Relaxed structures from a DFT study of HfI4 adsorbed on bare Ir(111)

They can include metastable forms and reference structures, such as a clean host or a free molecule. Learned potentials proposed many of the starting structures, and made any amorphous part.

A slab (HfI4Ir64), relaxed in r2SCAN+rVV10 with the first 32 atoms held:
69
Lattice="10.8437 0 0 -5.4218 9.3909 0 0 0 28" pbc="T T F"
Ir 0 1.565 5
Ir 2.711 1.565 5
Ir 5.422 1.565 5
Ir 8.133 1.565 5
Ir -1.355 3.913 5
Ir 1.355 3.913 5
Ir 4.066 3.913 5
Ir 6.777 3.913 5
Ir -2.711 6.261 5
Ir 0 6.261 5
Ir 2.711 6.261 5
Ir 5.422 6.261 5
Ir -4.066 8.608 5
Ir -1.355 8.608 5
Ir 1.355 8.608 5
Ir 4.066 8.608 5
Ir 1.355 0.783 7.213
Ir 4.066 0.783 7.213
Ir 6.777 0.783 7.213
Ir 9.488 0.783 7.213
Ir 0 3.13 7.213
Ir 2.711 3.13 7.213
Ir 5.422 3.13 7.213
Ir 8.133 3.13 7.213
Ir -1.355 5.478 7.213
Ir 1.355 5.478 7.213
Ir 4.066 5.478 7.213
Ir 6.777 5.478 7.213
Ir -2.711 7.826 7.213
Ir 0 7.826 7.213
Ir 2.711 7.826 7.213
Ir 5.422 7.826 7.213
Ir 5.432 0.004 9.363
Ir 10.833 0.011 9.357
Ir 1.363 2.337 9.404
Ir 4.054 2.33 9.415
Ir 6.781 2.344 9.396
Ir -1.332 2.353 9.44
Ir -2.706 4.686 9.371
Ir 0.001 4.694 9.397
Ir 2.718 4.691 9.382
Ir 5.43 4.709 9.407
Ir -4.038 7.032 9.416
Ir -1.353 7.044 9.404
Ir 1.344 7.033 9.41
Ir 4.086 7.036 9.403
Ir -2.706 9.385 9.397
Ir 2.715 9.385 9.387
Ir 1.394 3.93 11.548
Ir -4.11 8.6 11.536
Ir 4.045 8.619 11.545
Ir -0.022 1.556 11.618
Ir 2.742 1.585 11.64
Ir 5.435 1.555 11.562
Ir 8.115 1.552 11.567
Ir -1.373 3.882 11.582
Ir 4.074 3.912 11.555
Ir 6.766 3.89 11.555
Ir -2.733 6.271 11.62
Ir 0.061 6.271 11.6
Ir 2.713 6.26 11.557
Ir -1.318 8.614 11.637
Ir 1.351 8.618 11.56
Ir 5.407 6.252 11.657
Hf -2.791 8.204 13.768
I -1.238 5.487 13.885
I 1.294 1.503 14.011
I 5.641 6.611 14.352
I -1.35 8.941 15.998

A slab (HfI4Ir64), relaxed in r2SCAN+rVV10 with the first 32 atoms held:
69
Lattice="10.8437 0 0 -5.4218 9.3909 0 0 0 28" pbc="T T F"
Ir 0 1.565 5
Ir 2.711 1.565 5
Ir 5.422 1.565 5
Ir 8.133 1.565 5
Ir -1.355 3.913 5
Ir 1.355 3.913 5
Ir 4.066 3.913 5
Ir 6.777 3.913 5
Ir -2.711 6.261 5
Ir 0 6.261 5
Ir 2.711 6.261 5
Ir 5.422 6.261 5
Ir -4.066 8.608 5
Ir -1.355 8.608 5
Ir 1.355 8.608 5
Ir 4.066 8.608 5
Ir 1.355 0.783 7.213
Ir 4.066 0.783 7.213
Ir 6.777 0.783 7.213
Ir 9.488 0.783 7.213
Ir 0 3.13 7.213
Ir 2.711 3.13 7.213
Ir 5.422 3.13 7.213
Ir 8.133 3.13 7.213
Ir -1.355 5.478 7.213
Ir 1.355 5.478 7.213
Ir 4.066 5.478 7.213
Ir 6.777 5.478 7.213
Ir -2.711 7.826 7.213
Ir 0 7.826 7.213
Ir 2.711 7.826 7.213
Ir 5.422 7.826 7.213
Ir 2.709 0.013 9.432
Ir 5.427 0.006 9.388
Ir -1.347 2.345 9.38
Ir 1.353 2.346 9.374
Ir 4.073 2.33 9.424
Ir 6.774 2.338 9.393
Ir -2.698 4.7 9.381
Ir 0.023 4.707 9.441
Ir 2.709 4.687 9.391
Ir 5.418 4.685 9.386
Ir -1.351 7.028 9.362
Ir 1.35 7.038 9.398
Ir 4.072 7.039 9.38
Ir -4.054 7.055 9.401
Ir -5.399 9.386 9.402
Ir 2.71 9.385 9.383
Ir -0.037 1.575 11.542
Ir 6.786 3.928 11.547
Ir -2.721 6.228 11.546
Ir 5.41 6.25 11.548
Ir -1.322 8.581 11.543
Ir 1.395 8.604 11.544
Ir 8.157 1.568 11.551
Ir -1.379 3.903 11.556
Ir 1.348 3.92 11.596
Ir 4.104 3.954 11.556
Ir -0.01 6.275 11.644
Ir 2.732 6.272 11.552
Ir 4.051 8.605 11.553
Ir 2.706 1.581 11.672
Ir 5.462 1.578 11.669
Ir -4.092 8.586 11.688
Hf 3.515 0.087 13.757
I 2.095 2.881 14.059
I -0.482 6.824 14.289
I 5.844 1.567 14.427
I -4.423 8.354 14.432

A slab (HfI4Ir64), relaxed in r2SCAN+rVV10 with the first 32 atoms held:
69
Lattice="10.8437 0 0 -5.4218 9.3909 0 0 0 28" pbc="T T F"
Ir 0 1.565 5
Ir 2.711 1.565 5
Ir 5.422 1.565 5
Ir 8.133 1.565 5
Ir -1.355 3.913 5
Ir 1.355 3.913 5
Ir 4.066 3.913 5
Ir 6.777 3.913 5
Ir -2.711 6.261 5
Ir 0 6.261 5
Ir 2.711 6.261 5
Ir 5.422 6.261 5
Ir -4.066 8.608 5
Ir -1.355 8.608 5
Ir 1.355 8.608 5
Ir 4.066 8.608 5
Ir 1.355 0.783 7.213
Ir 4.066 0.783 7.213
Ir 6.777 0.783 7.213
Ir 9.488 0.783 7.213
Ir 0 3.13 7.213
Ir 2.711 3.13 7.213
Ir 5.422 3.13 7.213
Ir 8.133 3.13 7.213
Ir -1.355 5.478 7.213
Ir 1.355 5.478 7.213
Ir 4.066 5.478 7.213
Ir 6.777 5.478 7.213
Ir -2.711 7.826 7.213
Ir 0 7.826 7.213
Ir 2.711 7.826 7.213
Ir 5.422 7.826 7.213
Ir 0.009 0.002 9.405
Ir 5.427 0.009 9.385
Ir -1.34 2.336 9.385
Ir 1.348 2.337 9.415
Ir 4.079 2.341 9.413
Ir 6.773 2.339 9.385
Ir -2.705 4.698 9.392
Ir 0.011 4.689 9.389
Ir 2.717 4.708 9.415
Ir 5.421 4.7 9.4
Ir -4.063 7.041 9.387
Ir -1.355 7.037 9.392
Ir 1.373 7.035 9.385
Ir 4.069 7.034 9.405
Ir -2.716 9.389 9.4
Ir 2.723 9.384 9.386
Ir 6.787 3.895 11.544
Ir -1.335 8.608 11.544
Ir 2.712 1.569 11.563
Ir 8.129 1.615 11.568
Ir -1.35 3.916 11.556
Ir 1.355 3.913 11.559
Ir 4.063 3.911 11.563
Ir -2.675 6.24 11.598
Ir 5.414 6.245 11.591
Ir 0 6.255 11.556
Ir -4.056 8.623 11.591
Ir 1.311 8.587 11.568
Ir 4.07 8.606 11.571
Ir 0.011 1.584 11.655
Ir 5.405 1.575 11.655
Ir 2.7 6.241 11.655
Hf 8.058 0.044 13.658
I -4.018 7.015 13.799
I 5.634 1.442 14.426
I -0.363 1.485 14.409
I 2.599 6.616 14.408

A slab (HfI4Ir64), relaxed in rev-vdW-DF2 with the first 32 atoms held:
69
Lattice="10.9141 0 0 -5.4571 9.4519 0 0 0 28.182" pbc="T T F"
Ir 0 1.575 5.033
Ir 2.729 1.575 5.033
Ir 5.457 1.575 5.033
Ir 8.186 1.575 5.033
Ir -1.364 3.938 5.033
Ir 1.364 3.938 5.033
Ir 4.092 3.938 5.033
Ir 6.821 3.938 5.033
Ir -2.729 6.302 5.033
Ir 0 6.302 5.033
Ir 2.729 6.302 5.033
Ir 5.457 6.302 5.033
Ir -4.092 8.664 5.033
Ir -1.364 8.664 5.033
Ir 1.364 8.664 5.033
Ir 4.092 8.664 5.033
Ir 1.364 0.788 7.26
Ir 4.092 0.788 7.26
Ir 6.821 0.788 7.26
Ir 9.55 0.788 7.26
Ir 0 3.15 7.26
Ir 2.729 3.15 7.26
Ir 5.457 3.15 7.26
Ir 8.186 3.15 7.26
Ir -1.364 5.514 7.26
Ir 1.364 5.514 7.26
Ir 4.092 5.514 7.26
Ir 6.821 5.514 7.26
Ir -2.729 7.877 7.26
Ir 0 7.877 7.26
Ir 2.729 7.877 7.26
Ir 5.457 7.877 7.26
Ir 8.195 0.002 9.443
Ir -1.36 2.354 9.43
Ir 4.096 2.36 9.442
Ir -1.351 7.084 9.445
Ir 4.101 7.083 9.442
Ir 6.809 7.09 9.422
Ir 0.001 9.447 9.44
Ir 0.023 0.007 9.497
Ir 1.361 2.36 9.457
Ir 6.829 2.371 9.459
Ir -2.708 4.707 9.483
Ir 0.001 4.734 9.486
Ir 2.712 4.713 9.472
Ir 5.48 4.718 9.469
Ir 1.362 7.083 9.453
Ir -2.735 9.442 9.465
Ir 8.179 1.549 11.624
Ir 2.766 1.57 11.627
Ir 5.455 1.568 11.626
Ir 4.09 3.931 11.636
Ir -2.74 6.342 11.607
Ir 2.748 6.306 11.63
Ir 5.423 6.312 11.621
Ir -1.344 8.698 11.623
Ir 1.38 8.684 11.624
Ir 4.069 8.655 11.635
Ir -0.011 1.542 11.663
Ir -1.383 3.94 11.719
Ir 1.423 3.94 11.673
Ir 0.027 6.337 11.74
Ir -4.083 8.643 11.713
Ir 6.796 3.925 11.757
Hf -2.176 5.416 13.833
I 0.101 2.998 13.987
I -3.904 7.873 14.373
I 0.209 6.795 14.514
I 6.68 3.617 14.564

A slab (HfI4Ir64), relaxed in vdW-DF2 with the first 32 atoms held:
69
Lattice="11.2731 0 0 -5.6365 9.7628 0 0 0 29.1088" pbc="T T F"
Ir 0 1.627 5.198
Ir 2.818 1.627 5.198
Ir 5.637 1.627 5.198
Ir 8.455 1.627 5.198
Ir -1.409 4.068 5.198
Ir 1.409 4.068 5.198
Ir 4.227 4.068 5.198
Ir 7.045 4.068 5.198
Ir -2.818 6.509 5.198
Ir 0 6.509 5.198
Ir 2.818 6.509 5.198
Ir 5.637 6.509 5.198
Ir -4.227 8.949 5.198
Ir -1.409 8.949 5.198
Ir 1.409 8.949 5.198
Ir 4.227 8.949 5.198
Ir 1.409 0.814 7.499
Ir 4.227 0.814 7.499
Ir 7.045 0.814 7.499
Ir 9.864 0.814 7.499
Ir 0 3.254 7.499
Ir 2.818 3.254 7.499
Ir 5.637 3.254 7.499
Ir 8.455 3.254 7.499
Ir -1.409 5.695 7.499
Ir 1.409 5.695 7.499
Ir 4.227 5.695 7.499
Ir 7.045 5.695 7.499
Ir -2.818 8.136 7.499
Ir 0 8.136 7.499
Ir 2.818 8.136 7.499
Ir 5.637 8.136 7.499
Ir 7.057 2.438 9.739
Ir 7.038 7.311 9.748
Ir -0.002 0.009 9.767
Ir 2.822 0.009 9.761
Ir -1.402 2.434 9.756
Ir 1.407 2.442 9.756
Ir 4.221 2.435 9.763
Ir -2.811 4.876 9.766
Ir 0.006 4.883 9.786
Ir 2.807 4.877 9.775
Ir 5.641 4.89 9.759
Ir -1.397 7.307 9.751
Ir 1.394 7.306 9.788
Ir 4.241 7.308 9.785
Ir 0.006 9.756 9.752
Ir 2.821 9.762 9.755
Ir 5.653 1.625 12.015
Ir 8.438 1.608 12.02
Ir 1.413 4.086 12.045
Ir 4.255 4.067 11.998
Ir 2.817 6.515 12.018
Ir -2.826 6.57 12.018
Ir -4.218 8.931 11.987
Ir -1.409 8.959 12.006
Ir 1.416 8.964 12.013
Ir 4.206 8.962 12.013
Ir -0.039 1.614 12.054
Ir 2.857 1.608 12.059
Ir -1.419 4.045 12.068
Ir 7.002 4.021 12.081
Ir 0.008 6.538 12.115
Ir 5.615 6.525 12.115
Hf 8.411 4.841 14.249
I 1.47 2.351 14.421
I -0.457 6.494 14.984
I 5.998 6.453 14.999
I 8.475 2.798 16.151

A slab (HfI4Ir64), relaxed in rev-vdW-DF2 with the first 32 atoms held:
69
Lattice="10.9141 0 0 -5.4571 9.4519 0 0 0 28.182" pbc="T T F"
Ir 0 1.575 5.033
Ir 2.729 1.575 5.033
Ir 5.457 1.575 5.033
Ir 8.186 1.575 5.033
Ir -1.364 3.938 5.033
Ir 1.364 3.938 5.033
Ir 4.092 3.938 5.033
Ir 6.821 3.938 5.033
Ir -2.729 6.302 5.033
Ir 0 6.302 5.033
Ir 2.729 6.302 5.033
Ir 5.457 6.302 5.033
Ir -4.092 8.664 5.033
Ir -1.364 8.664 5.033
Ir 1.364 8.664 5.033
Ir 4.092 8.664 5.033
Ir 1.364 0.788 7.26
Ir 4.092 0.788 7.26
Ir 6.821 0.788 7.26
Ir 9.55 0.788 7.26
Ir 0 3.15 7.26
Ir 2.729 3.15 7.26
Ir 5.457 3.15 7.26
Ir 8.186 3.15 7.26
Ir -1.364 5.514 7.26
Ir 1.364 5.514 7.26
Ir 4.092 5.514 7.26
Ir 6.821 5.514 7.26
Ir -2.729 7.877 7.26
Ir 0 7.877 7.26
Ir 2.729 7.877 7.26
Ir 5.457 7.877 7.26
Ir 5.462 0.009 9.447
Ir -1.349 2.352 9.447
Ir 6.816 2.354 9.447
Ir 0.01 4.72 9.448
Ir -4.09 7.088 9.449
Ir 1.382 7.082 9.446
Ir 2.738 9.446 9.447
Ir 0.008 0.003 9.466
Ir 1.356 2.353 9.474
Ir 4.105 2.356 9.472
Ir -2.724 4.73 9.453
Ir 2.733 4.738 9.474
Ir 5.456 4.732 9.46
Ir -1.365 7.083 9.453
Ir 4.095 7.08 9.465
Ir -2.734 9.45 9.46
Ir 2.729 1.58 11.639
Ir 8.182 1.626 11.646
Ir -1.359 3.942 11.632
Ir 1.364 3.939 11.635
Ir 4.089 3.936 11.638
Ir 6.83 3.922 11.621
Ir -0.001 6.295 11.632
Ir 1.319 8.643 11.646
Ir -1.345 8.665 11.621
Ir 4.099 8.661 11.649
Ir 0.011 1.595 11.724
Ir 5.44 1.585 11.723
Ir -2.691 6.28 11.671
Ir 2.717 6.282 11.723
Ir 5.446 6.284 11.665
Ir -4.083 8.682 11.665
Hf 8.115 0.041 13.748
I -4.042 7.06 13.896
I 5.687 1.442 14.513
I -0.378 1.49 14.496
I 2.614 6.672 14.495

A slab (HfI4Ir64), relaxed in vdW-DF2 with the first 32 atoms held:
69
Lattice="11.2731 0 0 -5.6365 9.7628 0 0 0 29.1088" pbc="T T F"
Ir 0 1.627 5.198
Ir 2.818 1.627 5.198
Ir 5.637 1.627 5.198
Ir 8.455 1.627 5.198
Ir -1.409 4.068 5.198
Ir 1.409 4.068 5.198
Ir 4.227 4.068 5.198
Ir 7.045 4.068 5.198
Ir -2.818 6.509 5.198
Ir 0 6.509 5.198
Ir 2.818 6.509 5.198
Ir 5.637 6.509 5.198
Ir -4.227 8.949 5.198
Ir -1.409 8.949 5.198
Ir 1.409 8.949 5.198
Ir 4.227 8.949 5.198
Ir 1.409 0.814 7.499
Ir 4.227 0.814 7.499
Ir 7.045 0.814 7.499
Ir 9.864 0.814 7.499
Ir 0 3.254 7.499
Ir 2.818 3.254 7.499
Ir 5.637 3.254 7.499
Ir 8.455 3.254 7.499
Ir -1.409 5.695 7.499
Ir 1.409 5.695 7.499
Ir 4.227 5.695 7.499
Ir 7.045 5.695 7.499
Ir -2.818 8.136 7.499
Ir 0 8.136 7.499
Ir 2.818 8.136 7.499
Ir 5.637 8.136 7.499
Ir -1.402 2.429 9.743
Ir 1.423 7.322 9.743
Ir 5.64 0.011 9.755
Ir 1.407 2.432 9.763
Ir 4.245 2.43 9.786
Ir 7.038 2.432 9.755
Ir -2.816 4.891 9.763
Ir 0.007 4.877 9.753
Ir 2.825 4.888 9.762
Ir 5.637 4.891 9.773
Ir -4.228 7.322 9.756
Ir -1.416 7.316 9.763
Ir 4.236 7.316 9.765
Ir -5.627 9.758 9.766
Ir -2.827 9.757 9.773
Ir 2.824 9.759 9.768
Ir 2.8 1.639 12.016
Ir 0.007 1.652 12.034
Ir 8.464 1.681 12.046
Ir 7.061 4.046 11.993
Ir -1.399 4.059 12.013
Ir 1.408 4.069 12.019
Ir 4.209 4.078 12.016
Ir 0.013 6.504 12.013
Ir 2.8 6.49 12.033
Ir -1.382 8.948 11.993
Ir 1.367 8.915 12.046
Ir 5.614 1.64 12.114
Ir -2.777 6.485 12.062
Ir 5.605 6.498 12.052
Ir -4.235 8.982 12.052
Ir 4.224 8.951 12.079
Hf 2.86 9.739 14.3
I -4.155 7.281 14.411
I 5.949 1.446 14.967
I -0.781 1.438 15.669
I 2.592 7.28 15.668
